Relaxed structures from a DFT study of an O vacancy near the interface of HfO2 on Si(001)

They can include metastable forms and reference structures, such as a clean host or a free molecule. Learned potentials proposed many of the starting structures, and made any amorphous part.

A reaction's end (H6Hf39O89Si104), relaxed in r2SCAN:
238
Lattice="10.8885 0 0 0 10.8885 0 -0.3885 -0.5417 31.6355" pbc="T T T"
O 1.255 9.268 0.153
O 1.157 4.079 0.266
Si 7.597 8.324 0.362
Si 0.133 10.444 0.397
Si 5.318 10.66 0.417
Si 2.398 3.031 0.509
Si 7.402 3.133 0.717
Si 5.787 4.931 0.716
Si 10.86 5.144 0.656
Si 2.346 8.163 0.67
Si 1.223 1.263 1.656
Si 9.284 9.425 1.662
Si 6.499 1.281 1.818
Si 9.269 3.972 1.894
Si 3.939 4.052 1.92
Si 6.661 6.741 1.885
Si 3.883 9.444 1.857
Si 1.12 6.688 1.974
Si 10.686 2.538 3.109
Si 7.965 10.799 3.083
Si 2.508 -0.049 3.159
Si 5.231 8.059 3.204
Si 10.577 8.089 3.174
Si 5.172 2.588 3.26
Si 2.547 5.372 3.269
Si 8.009 5.402 3.274
Si 9.311 1.234 4.503
Si 1.138 3.942 4.506
Si 6.581 3.99 4.545
Si 6.614 9.446 4.501
Si 1.105 9.454 4.492
Si 3.83 1.244 4.606
Si 3.868 6.736 4.605
Si 9.336 6.736 4.63
Si 2.465 2.614 5.923
Si 7.952 2.606 5.87
Si 5.212 5.331 5.923
Si 10.7 5.32 5.901
Si 2.459 8.09 5.89
Si 7.927 8.088 5.917
Si 5.236 10.766 5.894
Si 10.64 10.774 5.891
Si 9.305 3.967 7.232
Si 3.848 9.417 7.241
Si 1.101 1.247 7.255
Si 6.587 1.247 7.254
Si 3.836 3.97 7.281
Si 1.143 6.692 7.274
Si 6.569 6.706 7.256
Si 9.291 9.425 7.282
Si 2.478 -0.117 8.581
Si 7.923 -0.115 8.644
Si 5.207 2.591 8.614
Si 10.639 2.609 8.609
Si 7.937 5.329 8.575
Si 5.181 8.037 8.605
Si 10.642 8.039 8.623
Si 2.484 5.329 8.654
Si 6.577 3.982 9.937
Si 3.82 1.219 9.958
Si 9.294 1.26 9.984
Si 1.095 3.953 9.995
Si 3.856 6.684 10.005
Si 9.27 6.665 9.97
Si 1.139 9.41 9.951
Si 6.53 9.386 9.974
Si 5.143 -0.162 11.327
Si 10.68 -0.111 11.306
Si 2.468 2.571 11.326
Si 7.925 2.641 11.309
Si 5.224 5.299 11.335
Si 2.472 8.05 11.333
Si 7.868 7.987 11.32
Si 10.609 5.311 11.352
Si 6.506 1.275 12.573
Si 9.274 9.385 12.559
Si 1.137 1.219 12.734
Si 3.844 3.925 12.657
Si 1.112 6.676 12.667
Si 9.244 3.975 12.751
Si 6.546 6.625 12.764
Si 3.809 9.364 12.756
Si 7.895 -0.101 13.802
Si 5.179 2.555 14.028
Si 2.502 5.298 13.989
Si 10.583 8.043 13.956
Si 2.475 -0.147 14.148
Si 10.669 2.627 14.054
Si 5.136 7.946 14.114
Si 7.874 5.273 14.203
Si 9.204 1.221 15.21
Si 6.597 9.434 15.169
Si 1.155 3.989 15.412
Si 9.34 6.684 15.436
Si 1.046 9.323 15.4
Si 3.87 1.219 15.5
Si 6.417 3.887 15.532
Si 3.778 6.561 15.534
Si 10.294 10.553 16.534
Si 1.922 7.519 16.611
Si 8.037 8.265 16.552
Si 5.533 -0.044 16.681
Si 7.675 2.238 16.655
Si 2.873 3.01 16.693
Si 0.266 5.785 16.659
Si 4.579 4.718 16.861
O 6.758 0.952 17.193
O 9.143 9.46 17.22
O 6.934 7.59 17.543
H 8.348 2.817 17.85
H 4.828 2.218 17.943
O 10.633 0.45 17.955
H 2.174 7.896 18.024
O 5.004 10.005 18.003
H 5.429 2.551 18.231
O -0.001 5.374 18.197
O 2.522 2.586 18.29
O 4.757 4.806 18.486
Hf 6.015 8.306 19.175
Hf 9.319 10.362 19.317
Hf 1.113 1.539 19.406
O 7.796 9.133 19.482
O 1.746 10.431 19.496
O 3.963 8.043 19.616
O 10.618 2.884 19.744
Hf 3.715 10.173 19.747
O 8.157 0.998 19.937
O 8.687 6.194 19.9
Hf 10.222 4.903 19.995
O 4.375 1.209 20.093
Hf 4.093 3.427 20.057
O 6.142 3.094 20.232
O 10.18 8.837 20.302
O 2.59 4.708 20.515
Hf 6.994 4.998 20.651
O 6.605 7.151 20.665
O 5.564 9.866 20.655
O 10.586 0.46 20.756
O 8.658 3.848 20.797
Hf 6.336 1.04 20.879
O 2.078 2.059 21.067
O 4.947 5.2 21.123
Hf 3.418 6.734 21.152
Hf 8.48 7.934 21.186
Hf 9.331 2.054 21.448
Hf 0.913 9.678 21.494
O 0.45 5.353 21.563
O 1.589 7.745 21.585
O 2.989 10.169 21.651
O 7.673 10.014 21.946
O 4.027 3.062 22.219
O 7.446 2.014 22.304
Hf 1.805 3.893 22.303
O 4.534 7.788 22.327
O 9.205 6.423 22.442
O -0.098 2.905 22.577
O 7 4.955 22.62
O 5.318 0.611 22.71
Hf 3.286 1.013 22.694
O 10.234 8.805 22.831
Hf 5.773 9.236 22.828
O 3.101 5.59 22.962
Hf 0.24 6.837 23.005
O 7.478 8.039 23.236
O 1.128 -0.18 23.292
Hf 5.032 4.635 23.261
O 9.377 0.821 23.41
O 2.151 2.336 23.722
Hf 8.704 9.847 23.74
Hf 0.315 1.575 24.119
O 0.937 5.132 24.092
Hf 7.933 6.108 24.083
Hf 6.832 1.576 24.184
O 1.685 7.833 24.347
O 3.391 -0.15 24.483
O 5.899 3.285 24.454
O 5.824 6.073 24.549
O 6.758 10.442 24.469
O 5.043 8.674 24.778
O 10.003 6.737 24.858
Hf 2.661 6.118 24.991
O 3.708 4.377 25.103
O 8.609 4.503 25.282
Hf 1.73 9.687 25.253
O 0.33 2.959 25.569
O 5.242 1.384 25.718
O 8.922 9.703 25.733
O 0.818 0.503 25.826
O 8.079 1.607 25.802
Hf -0.29 4.896 25.803
O 7.733 7.163 25.866
Hf 4.812 10.344 25.942
Hf 5.75 7.334 26.121
Hf 4.48 3.104 26.379
O 3.732 6.949 26.508
O 1.48 5.78 26.599
Hf 9.504 7.86 26.598
O 0.409 8.825 26.726
O 3.085 9.588 26.801
Hf 7.903 3.352 26.932
O 6.042 4.247 26.929
O 6.266 9.25 27.091
O 2.606 2.766 27.34
Hf 8.077 -0.09 27.356
Hf 0.564 1.911 27.384
O 9.88 3.478 27.404
O 9.967 6.083 27.549
O 9.884 0.588 27.88
O 4.56 0.343 27.997
O 7.177 1.735 28.076
O 6.188 6.775 28.114
Hf 2.482 6.778 28.18
O 8.976 8.983 28.232
O 1.497 0.307 28.586
O 3.789 5.33 28.642
Hf -0.011 9.804 28.702
O 4.822 2.99 28.785
O 7.902 4.368 28.798
Hf 5.947 4.939 28.918
Hf 3.154 10.009 28.85
O 1.662 8.547 29.029
O 0.649 3.061 29.108
Hf 10.239 4.721 29.052
O 6.973 -0.431 29.239
Hf 2.63 3.675 29.158
O 1.329 5.45 29.229
O 4.315 8.374 29.165
Hf 6.317 8.509 29.195
Hf 5.707 1.204 29.314
O 7.436 7.314 30.464
O 10.227 10.285 30.524
O 4.403 -0.088 30.626
O 2.822 2.437 30.735
O 5.321 4.861 30.807
H 7.234 2.262 30.87
O 9.81 5.156 30.931
H 2.617 6.951 31.15
O 6.033 8.959 31.552

A reaction's end (H6Hf39O89Si104), relaxed in r2SCAN:
238
Lattice="10.8885 0 0 0 10.8885 0 -0.3885 -0.5417 31.6355" pbc="T T T"
O 1.362 9.367 0.149
O 1.224 4.164 0.26
Si 7.665 8.387 0.381
Si 0.184 10.487 0.4
Si 5.385 10.716 0.428
Si 2.427 3.078 0.538
Si 0.005 5.196 0.644
Si 7.474 3.187 0.723
Si 5.853 4.979 0.72
Si 2.42 8.23 0.676
Si 1.259 1.322 1.673
Si 9.353 9.483 1.69
Si 6.567 1.345 1.833
Si 9.332 4.031 1.917
Si 4.001 4.111 1.92
Si 6.723 6.801 1.89
Si 3.955 9.507 1.873
Si 1.167 6.757 1.956
Si 8.045 -0.008 3.103
Si 10.755 2.613 3.139
Si 2.581 0.026 3.167
Si 5.313 8.135 3.22
Si 10.66 8.162 3.194
Si 5.25 2.668 3.273
Si 2.617 5.455 3.261
Si 8.084 5.48 3.285
Si 9.386 1.314 4.535
Si 1.223 4.028 4.52
Si 1.188 9.535 4.512
Si 6.697 9.528 4.518
Si 3.907 1.326 4.617
Si 6.661 4.075 4.563
Si 3.944 6.818 4.613
Si 9.415 6.814 4.645
Si 5.325 -0.028 5.909
Si 10.734 -0.023 5.916
Si 2.56 2.708 5.941
Si 8.039 2.703 5.897
Si 5.306 5.433 5.94
Si 10.793 5.412 5.919
Si 2.553 8.184 5.911
Si 8.021 8.181 5.933
Si 1.199 1.346 7.28
Si 6.675 1.346 7.277
Si 3.938 4.072 7.295
Si 9.404 4.066 7.259
Si 1.239 6.789 7.295
Si 6.669 6.811 7.282
Si 3.944 9.517 7.265
Si 9.384 9.517 7.303
Si 2.587 -0.006 8.612
Si 5.312 2.71 8.64
Si 10.75 2.719 8.639
Si 8.053 5.446 8.604
Si 10.747 8.146 8.648
Si 5.292 8.155 8.635
Si 8.026 -0.009 8.661
Si 2.597 5.436 8.671
Si 3.922 1.353 9.991
Si 9.401 1.364 10
Si 1.223 4.065 10.023
Si 6.697 4.1 9.962
Si 3.971 6.794 10.025
Si 9.396 6.775 10.013
Si 1.244 9.518 9.977
Si 6.636 9.515 10.01
Si -0.093 0.012 11.331
Si 8.058 2.764 11.327
Si 7.989 8.116 11.345
Si 5.264 0.006 11.361
Si 2.579 2.697 11.388
Si -0.116 5.433 11.394
Si 5.347 5.418 11.362
Si 2.592 8.165 11.35
Si 6.627 1.455 12.625
Si 9.393 9.518 12.585
Si 3.978 4.057 12.712
Si 1.284 6.791 12.734
Si 3.901 9.532 12.744
Si 1.228 1.345 12.792
Si 9.419 4.066 12.762
Si 6.669 6.755 12.781
Si 8.034 0.074 13.814
Si -0.158 8.179 13.964
Si 5.322 2.739 14.126
Si 2.707 5.434 14.1
Si 5.257 8.153 14.067
Si 2.569 -0.018 14.189
Si -0.091 2.746 14.172
Si 8.064 5.384 14.156
Si 6.719 9.61 15.134
Si 9.281 1.335 15.326
Si 9.511 6.768 15.391
Si 4.035 1.309 15.523
Si 1.369 4.105 15.516
Si 1.132 9.456 15.461
Si 6.676 4.073 15.572
Si 3.993 6.826 15.566
Si 8.106 8.305 16.407
Si 2.034 7.641 16.635
Si 10.291 10.576 16.612
Si 5.581 -0.019 16.744
Si 0.383 5.877 16.711
Si 7.702 2.313 16.785
Si 2.65 2.618 16.886
Si 5.296 5.397 16.979
H 4.196 4.417 17.118
O 9.144 9.424 17.202
O 6.65 1.125 17.314
O 6.946 7.615 17.282
O 1.69 1.561 17.635
H 8.382 2.853 17.989
H 2.236 8.057 18.04
O 5.013 9.886 17.955
O 10.403 0.341 18.117
H 3.329 3.232 18.114
O -0.004 5.441 18.222
O 5.736 5.781 18.54
Hf 5.942 7.959 19.008
Hf 0.91 1.312 19.44
O 7.666 8.911 19.396
Hf 9.148 10.18 19.364
O 3.887 7.888 19.593
O 1.625 10.221 19.584
Hf 3.655 10.002 19.689
O 10.57 2.836 19.774
O 8.035 0.888 19.891
O 4.301 1.076 19.877
Hf 10.1 4.846 19.94
O 8.548 6.129 19.851
O 5.971 3.014 20.026
Hf 3.966 3.179 20.334
O 10.072 8.704 20.358
O 2.493 4.583 20.482
Hf 6.819 4.947 20.452
O 5.459 9.738 20.625
O 8.49 3.766 20.65
O 10.443 0.356 20.807
Hf 6.209 0.89 20.765
O 6.469 7.109 20.754
O 2.109 2.027 20.961
O 4.817 5.044 21.104
Hf 3.33 6.618 21.153
Hf 8.332 7.812 21.185
Hf 9.176 2.004 21.378
O 0.314 5.282 21.524
Hf 0.844 9.558 21.489
O 1.52 7.631 21.601
O 2.946 10.074 21.631
O 7.638 9.865 21.865
O 7.279 1.933 22.181
O 4.085 2.835 22.309
Hf 1.609 3.821 22.26
O 9.129 6.354 22.436
O 4.399 7.671 22.358
O 6.907 4.939 22.51
O 5.227 0.446 22.648
O -0.26 2.826 22.552
Hf 3.177 0.838 22.771
Hf 5.686 9.113 22.752
O 3.025 5.411 22.942
O 10.209 8.745 22.917
Hf 0.148 6.768 23.012
O 1.085 -0.225 23.252
Hf 5.027 4.524 23.265
O 7.4 7.959 23.257
O 9.197 0.771 23.402
O 2.002 2.269 23.629
Hf 8.615 9.748 23.721
Hf 7.834 6.008 24.033
Hf 0.188 1.48 24.084
Hf 6.785 1.486 24.098
O 0.849 5.041 24.053
O 6.036 3.263 24.438
O 1.643 7.724 24.36
O 6.673 10.353 24.428
O 3.291 -0.244 24.511
O 5.719 6.002 24.527
O 4.96 8.601 24.765
O 9.932 6.657 24.853
Hf 2.617 5.983 24.951
O 3.674 4.228 25.108
O 8.552 4.421 25.216
Hf 1.65 9.569 25.284
O 0.26 2.86 25.539
O 5.122 1.343 25.583
O 8.861 9.614 25.712
O 0.713 0.397 25.789
O 8.001 1.508 25.768
Hf 10.517 4.801 25.774
O 7.647 7.042 25.857
Hf 4.786 10.281 25.906
Hf 5.67 7.268 26.11
Hf 4.387 2.989 26.437
O 1.412 5.65 26.548
O 3.659 6.828 26.492
Hf 9.405 7.771 26.582
O 0.351 8.705 26.742
Hf 7.793 3.291 26.839
O 3.056 9.489 26.794
O 5.939 4.2 26.905
O 6.235 9.212 27.055
Hf 8.014 -0.128 27.313
Hf 0.481 1.826 27.363
O 2.508 2.695 27.354
O 9.773 3.377 27.354
O 9.895 5.991 27.516
O 4.494 0.337 27.944
O 9.823 0.497 27.872
O 7.089 1.707 28.011
Hf 2.33 6.666 28.122
O 6.121 6.746 28.123
O 8.897 8.9 28.226
O 1.438 0.222 28.55
O 7.832 4.328 28.741
O 3.675 5.294 28.69
Hf -0.066 9.725 28.699
O 4.737 2.959 28.769
Hf 3.131 9.933 28.818
Hf 5.863 4.901 28.885
Hf 10.081 4.622 29.023
O 1.65 8.465 29.004
O 0.527 2.974 29.095
O 6.946 -0.429 29.195
Hf 2.501 3.625 29.165
O 1.197 5.369 29.183
Hf 6.384 8.491 29.19
Hf 5.639 1.175 29.286
O 4.399 8.462 29.254
O 7.514 7.362 30.489
O 10.22 10.249 30.522
O 4.442 -0.023 30.654
O 2.794 2.423 30.736
O 5.378 4.875 30.801
H 7.291 2.31 30.877
O 9.782 5.124 30.916
H 2.683 7.011 31.155
O 6.114 9.025 31.573

A reaction's end (H6Hf39O89Si104), relaxed in HSE06:
238
Lattice="10.8885 0 0 0 10.8885 0 -0.3885 -0.5417 31.6355" pbc="T T T"
O 1.28 9.307 0.185
O 1.151 4.102 0.309
Si 7.609 8.368 0.4
Si 0.14 10.465 0.409
Si 5.336 10.695 0.432
Si 2.385 3.053 0.553
Si 5.803 4.952 0.738
Si 10.848 5.164 0.666
Si 2.354 8.193 0.708
Si 7.408 3.157 0.768
Si 1.212 1.29 1.687
Si 9.296 9.463 1.698
Si 6.498 1.31 1.86
Si 9.27 4.006 1.931
Si 3.944 4.085 1.94
Si 6.661 6.776 1.905
Si 3.894 9.482 1.879
Si 1.109 6.717 1.989
Si 7.974 -0.05 3.116
Si 10.687 2.572 3.141
Si 2.513 -0.016 3.18
Si 5.237 8.096 3.229
Si 10.584 8.123 3.203
Si 5.174 2.627 3.29
Si 2.549 5.409 3.286
Si 8.009 5.442 3.299
Si 9.313 1.274 4.539
Si 1.144 3.979 4.527
Si 1.114 9.489 4.518
Si 6.621 9.483 4.524
Si 3.829 1.281 4.63
Si 6.584 4.032 4.573
Si 3.87 6.776 4.628
Si 9.338 6.775 4.655
Si 5.241 -0.082 5.913
Si 10.649 -0.075 5.917
Si 2.468 2.652 5.944
Si 7.955 2.651 5.901
Si 10.707 5.359 5.92
Si 2.466 8.131 5.918
Si 7.933 8.131 5.939
Si 5.219 5.377 5.95
Si 1.107 1.29 7.283
Si 6.585 1.291 7.277
Si 3.838 4.009 7.296
Si 9.313 4.013 7.259
Si 1.148 6.73 7.296
Si 6.58 6.758 7.282
Si 3.858 9.46 7.266
Si 9.297 9.466 7.303
Si 2.491 -0.07 8.606
Si 5.205 2.638 8.637
Si 10.649 2.657 8.635
Si 7.953 5.386 8.601
Si 5.194 8.088 8.634
Si 10.647 8.081 8.642
Si 7.927 -0.072 8.658
Si 2.491 5.364 8.67
Si 6.573 4.044 9.942
Si 3.823 1.27 9.995
Si 9.29 1.309 9.992
Si 1.109 3.998 10.026
Si 3.871 6.713 10.013
Si 9.291 6.713 10.009
Si 1.151 9.447 9.961
Si 6.54 9.445 10.006
Si 10.684 -0.065 11.295
Si 7.917 2.708 11.297
Si 7.872 8.034 11.344
Si 2.49 8.073 11.326
Si 5.161 -0.092 11.366
Si 2.474 2.624 11.374
Si 5.231 5.343 11.368
Si 10.646 5.364 11.395
Si 6.501 1.396 12.605
Si 9.287 9.442 12.553
Si 1.112 1.26 12.743
Si 3.86 3.976 12.717
Si 9.23 4.027 12.741
Si 1.182 6.712 12.718
Si 3.823 9.38 12.738
Si 6.546 6.678 12.798
Si 7.914 -0.001 13.754
Si 10.612 8.09 13.928
Si 10.612 2.665 14.049
Si 2.46 -0.156 14.088
Si 5.178 2.635 14.134
Si 2.571 5.339 14.105
Si 7.891 5.324 14.215
Si 5.145 8.01 14.153
Si 6.623 9.558 15.107
Si 9.161 1.271 15.248
Si 1.102 4.008 15.392
Si 9.383 6.737 15.396
Si 1.062 9.348 15.386
Si 3.855 1.137 15.452
Si 6.475 3.982 15.644
Si 3.872 6.623 15.684
H 3.726 3.823 16.387
Si 8.102 8.39 16.407
Si 10.33 -0.274 16.512
Si 2.681 2.779 16.609
Si 1.921 7.549 16.632
Si 5.498 -0.048 16.705
Si 7.623 2.258 16.738
Si 0.261 5.811 16.661
O 9.179 9.52 17.171
O 6.554 1.097 17.269
Si 5.209 5.265 17.295
O 6.956 7.795 17.338
H 8.348 2.769 17.926
O 10.648 0.454 17.958
H 2.074 7.969 18.046
O 4.978 9.91 17.957
H 4.279 4.371 18.09
O 2.439 2.46 18.214
O -0.05 5.382 18.182
O 5.971 5.898 18.615
Hf 6.05 8.065 19.104
Hf 9.3 10.277 19.281
Hf 1.079 1.47 19.41
O 7.808 9.015 19.442
O 1.74 10.375 19.504
O 3.96 7.929 19.594
Hf 3.728 10.043 19.705
O 10.626 2.87 19.77
O 8.135 0.919 19.885
O 8.655 6.21 19.9
O 4.385 1.109 19.955
Hf 10.162 4.892 19.971
O 6.031 3.067 20.066
Hf 4.008 3.217 20.258
O 10.196 8.806 20.283
O 2.549 4.618 20.505
Hf 6.902 5.027 20.497
O 5.552 9.774 20.613
O 10.56 0.435 20.737
O 8.563 3.814 20.654
Hf 6.301 0.935 20.787
O 6.603 7.21 20.839
O 2.147 2.039 21.031
O 4.879 5.117 21.079
Hf 3.377 6.665 21.156
Hf 8.481 7.914 21.208
Hf 9.271 2.042 21.369
O 0.403 5.323 21.546
Hf 0.901 9.633 21.465
O 1.563 7.696 21.588
O 2.977 10.122 21.623
O 7.675 9.927 21.914
O 7.375 1.963 22.197
O 4.093 2.926 22.27
Hf 1.711 3.858 22.291
O 4.453 7.725 22.344
O -0.169 2.862 22.549
O 6.959 4.969 22.539
O 9.195 6.384 22.452
O 5.291 0.501 22.65
Hf 3.246 0.895 22.749
O 10.214 8.772 22.822
Hf 5.774 9.128 22.76
O 3.085 5.484 22.95
Hf 0.212 6.807 23.013
Hf 5.066 4.581 23.25
O 1.115 -0.209 23.262
O 7.495 8.011 23.3
O 9.295 0.803 23.396
O 2.084 2.292 23.665
Hf 8.669 9.803 23.742
Hf 7.897 6.049 24.049
Hf 0.26 1.522 24.087
Hf 6.815 1.528 24.106
O 0.914 5.085 24.073
O 6.007 3.278 24.43
O 1.674 7.77 24.359
O 6.729 10.399 24.437
O 3.349 -0.222 24.491
O 5.788 6.034 24.534
O 5.037 8.625 24.765
O 9.988 6.691 24.862
Hf 2.66 6.038 24.968
O 3.714 4.293 25.102
O 8.602 4.453 25.246
Hf 1.702 9.619 25.273
O 0.302 2.897 25.548
O 5.165 1.362 25.606
O 8.902 9.639 25.728
O 0.774 0.444 25.791
O 8.027 1.542 25.777
Hf -0.317 4.839 25.788
O 7.707 7.065 25.881
Hf 4.828 10.3 25.901
Hf 5.732 7.29 26.119
Hf 4.433 3.032 26.405
O 3.711 6.875 26.501
O 1.468 5.703 26.569
Hf 9.466 7.799 26.591
O 0.389 8.762 26.736
O 3.096 9.532 26.783
Hf 7.859 3.307 26.874
O 5.995 4.191 26.929
O 6.265 9.212 27.07
Hf 8.065 -0.122 27.338
Hf 0.536 1.855 27.364
O 2.569 2.719 27.35
O 9.838 3.416 27.372
O 9.957 6.021 27.532
O 9.875 0.527 27.872
O 4.556 0.326 27.955
O 7.158 1.705 28.047
Hf 2.413 6.695 28.146
O 6.159 6.741 28.131
O 8.96 8.932 28.229
O 1.484 0.247 28.558
O 3.74 5.291 28.674
Hf -0.021 9.753 28.703
O 4.785 2.952 28.793
O 7.879 4.334 28.758
Hf 3.163 9.959 28.81
Hf 5.911 4.893 28.908
Hf 10.163 4.651 29.035
O 1.681 8.492 29.004
O 0.595 3.004 29.09
O 6.974 -0.448 29.211
Hf 2.569 3.633 29.17
O 1.275 5.386 29.205
O 4.378 8.423 29.22
Hf 6.362 8.486 29.194
Hf 5.693 1.17 29.292
O 7.466 7.352 30.511
O 10.237 10.261 30.528
O 4.437 -0.047 30.641
O 2.778 2.443 30.767
O 5.368 4.838 30.817
H 7.234 2.277 30.923
O 9.796 5.118 30.924
H 2.618 6.973 31.191
O 6.062 9.003 31.596

A reaction's end (H6Hf39O89Si104), relaxed in HSE06:
238
Lattice="10.8885 0 0 0 10.8885 0 -0.3885 -0.5417 31.6355" pbc="T T T"
O 1.359 9.373 0.179
O 1.208 4.155 0.297
Si 7.655 8.399 0.401
Si 0.181 10.492 0.411
Si 5.387 10.727 0.451
Si 2.419 3.08 0.56
Si 5.85 4.978 0.741
Si -0.002 5.197 0.659
Si 2.412 8.239 0.708
Si 7.466 3.192 0.767
Si 1.25 1.326 1.692
Si 9.348 9.491 1.705
Si 6.559 1.348 1.866
Si 9.326 4.041 1.94
Si 3.994 4.113 1.937
Si 6.713 6.808 1.903
Si 3.95 9.519 1.894
Si 1.156 6.759 1.974
Si 8.041 -0.005 3.121
Si 2.571 0.033 3.184
Si 10.747 2.617 3.154
Si 5.304 8.14 3.234
Si 10.648 8.165 3.207
Si 5.238 2.672 3.293
Si 2.608 5.458 3.274
Si 8.072 5.489 3.299
Si 9.378 1.319 4.548
Si 1.215 4.03 4.53
Si 1.178 9.537 4.521
Si 6.689 9.53 4.529
Si 3.894 1.331 4.633
Si 6.651 4.08 4.572
Si 3.933 6.822 4.623
Si 9.403 6.819 4.658
Si 5.315 -0.026 5.916
Si 10.724 -0.021 5.923
Si 8.028 2.707 5.903
Si 5.295 5.436 5.946
Si 10.783 5.415 5.924
Si 2.542 8.186 5.917
Si 8.009 8.185 5.943
Si 2.548 2.712 5.952
Si 1.187 1.348 7.285
Si 6.664 1.348 7.279
Si 3.927 4.075 7.299
Si 9.393 4.068 7.261
Si 1.228 6.79 7.298
Si 6.657 6.813 7.286
Si 3.933 9.518 7.267
Si 9.374 9.52 7.307
Si 2.576 -0.005 8.611
Si 5.3 2.711 8.639
Si 10.736 2.72 8.639
Si 8.042 5.447 8.603
Si 10.735 8.147 8.646
Si 5.279 8.156 8.634
Si 8.013 -0.007 8.66
Si 2.586 5.437 8.67
Si 3.911 1.352 9.985
Si 9.388 1.365 9.997
Si 1.211 4.065 10.017
Si 6.685 4.1 9.956
Si 3.958 6.795 10.021
Si 9.385 6.775 10.009
Si 1.232 9.518 9.972
Si 6.623 9.517 10.005
Si -0.107 0.011 11.322
Si 8.044 2.765 11.319
Si 7.975 8.115 11.333
Si 2.579 8.165 11.342
Si 5.252 0.006 11.354
Si 2.565 2.694 11.377
Si -0.127 5.432 11.385
Si 5.334 5.418 11.353
Si 6.612 1.456 12.614
Si 9.378 9.516 12.571
Si 3.964 4.054 12.695
Si 9.408 4.065 12.749
Si 1.271 6.789 12.723
Si 3.887 9.531 12.732
Si 1.214 1.342 12.779
Si 6.657 6.756 12.768
Si 8.018 0.072 13.796
Si 10.715 8.176 13.946
Si 5.243 8.151 14.05
Si 5.305 2.74 14.11
Si 2.694 5.43 14.081
Si 8.053 5.386 14.136
Si 2.554 -0.021 14.173
Si -0.105 2.743 14.154
Si 6.7 9.611 15.117
Si 9.269 1.329 15.305
Si 9.496 6.77 15.374
Si 1.116 9.449 15.439
Si 4.016 1.308 15.503
Si 1.352 4.104 15.492
Si 6.664 4.077 15.545
Si 3.981 6.818 15.541
Si 8.09 8.31 16.387
Si 2.02 7.629 16.605
Si 10.277 10.568 16.595
Si 5.562 -0.015 16.725
Si 7.686 2.313 16.749
Si 0.364 5.871 16.69
Si 2.637 2.626 16.861
Si 5.293 5.402 16.958
H 4.201 4.412 17.093
O 9.128 9.426 17.184
O 6.632 1.133 17.276
O 6.932 7.631 17.266
O 1.683 1.582 17.632
O 5 9.903 17.946
H 8.362 2.848 17.956
H 2.238 8.04 18.009
O 10.405 0.324 18.1
H 3.321 3.255 18.076
O -0.027 5.43 18.196
O 5.729 5.787 18.516
Hf 5.94 7.955 19.001
Hf 0.903 1.307 19.427
O 7.667 8.898 19.396
Hf 9.142 10.174 19.352
O 3.886 7.895 19.586
O 1.626 10.225 19.579
Hf 3.657 10.005 19.69
O 10.558 2.827 19.77
O 8.027 0.874 19.896
O 4.296 1.081 19.889
Hf 10.095 4.837 19.926
O 8.548 6.118 19.86
O 5.962 3.01 20.046
Hf 3.956 3.182 20.335
O 10.063 8.707 20.356
O 2.491 4.59 20.486
Hf 6.817 4.942 20.462
O 8.488 3.759 20.642
O 5.458 9.745 20.623
O 6.468 7.097 20.74
O 10.438 0.351 20.791
Hf 6.201 0.895 20.772
O 2.101 2.038 20.944
O 4.812 5.044 21.102
Hf 3.328 6.621 21.151
Hf 8.327 7.806 21.182
Hf 9.174 1.998 21.369
O 0.304 5.273 21.518
Hf 0.835 9.554 21.481
O 1.511 7.629 21.596
O 2.934 10.078 21.625
O 7.629 9.847 21.871
O 7.285 1.919 22.191
O 4.062 2.845 22.306
Hf 1.603 3.819 22.257
O 4.398 7.674 22.349
O 9.123 6.353 22.441
O -0.262 2.815 22.546
O 6.898 4.93 22.516
O 5.218 0.45 22.649
Hf 3.168 0.834 22.767
Hf 5.685 9.111 22.753
O 3.021 5.42 22.939
O 10.206 8.739 22.911
Hf 0.14 6.764 23.007
O 1.084 -0.23 23.249
Hf 5.014 4.529 23.264
O 7.394 7.95 23.256
O 9.207 0.755 23.402
O 1.993 2.263 23.618
Hf 8.608 9.74 23.718
Hf 7.83 6.001 24.039
Hf 0.184 1.475 24.079
Hf 6.768 1.482 24.106
O 0.847 5.042 24.051
O 5.987 3.246 24.44
O 1.63 7.722 24.358
O 6.67 10.35 24.416
O 3.293 -0.252 24.506
O 5.726 5.992 24.532
O 4.967 8.591 24.77
Hf 2.605 5.986 24.948
O 9.926 6.644 24.854
O 3.667 4.239 25.1
O 8.547 4.411 25.228
Hf 1.646 9.57 25.276
O 0.252 2.852 25.537
O 5.121 1.327 25.601
O 8.849 9.601 25.711
O 0.718 0.398 25.782
O 7.984 1.503 25.772
Hf 10.513 4.795 25.776
O 7.647 7.035 25.86
Hf 4.782 10.267 25.907
Hf 5.673 7.257 26.117
Hf 4.393 2.994 26.416
O 1.41 5.648 26.547
O 3.654 6.822 26.491
Hf 9.409 7.765 26.579
O 0.343 8.713 26.733
O 3.052 9.487 26.788
Hf 7.804 3.28 26.862
O 5.947 4.178 26.917
O 6.226 9.191 27.058
Hf 8.022 -0.139 27.319
O 2.52 2.687 27.349
Hf 0.492 1.82 27.358
O 9.786 3.379 27.359
O 9.902 5.985 27.518
O 9.833 0.489 27.867
O 4.504 0.308 27.953
O 7.112 1.692 28.031
Hf 2.335 6.647 28.12
O 6.113 6.73 28.134
O 8.91 8.898 28.221
O 1.441 0.211 28.547
O 7.835 4.318 28.745
O 3.681 5.274 28.688
Hf -0.064 9.72 28.7
O 4.742 2.939 28.776
Hf 3.127 9.92 28.805
Hf 5.861 4.88 28.897
Hf 10.097 4.617 29.028
O 1.651 8.449 28.988
O 0.539 2.967 29.087
O 6.949 -0.45 29.188
Hf 2.511 3.607 29.167
O 1.21 5.351 29.184
Hf 6.372 8.48 29.195
Hf 5.647 1.154 29.286
O 4.394 8.46 29.269
O 7.498 7.376 30.512
O 10.234 10.243 30.529
O 4.466 -0.011 30.674
O 2.778 2.432 30.759
O 5.385 4.847 30.815
H 7.287 2.31 30.924
O 9.794 5.112 30.921
H 2.675 7.022 31.189
O 6.111 9.036 31.607
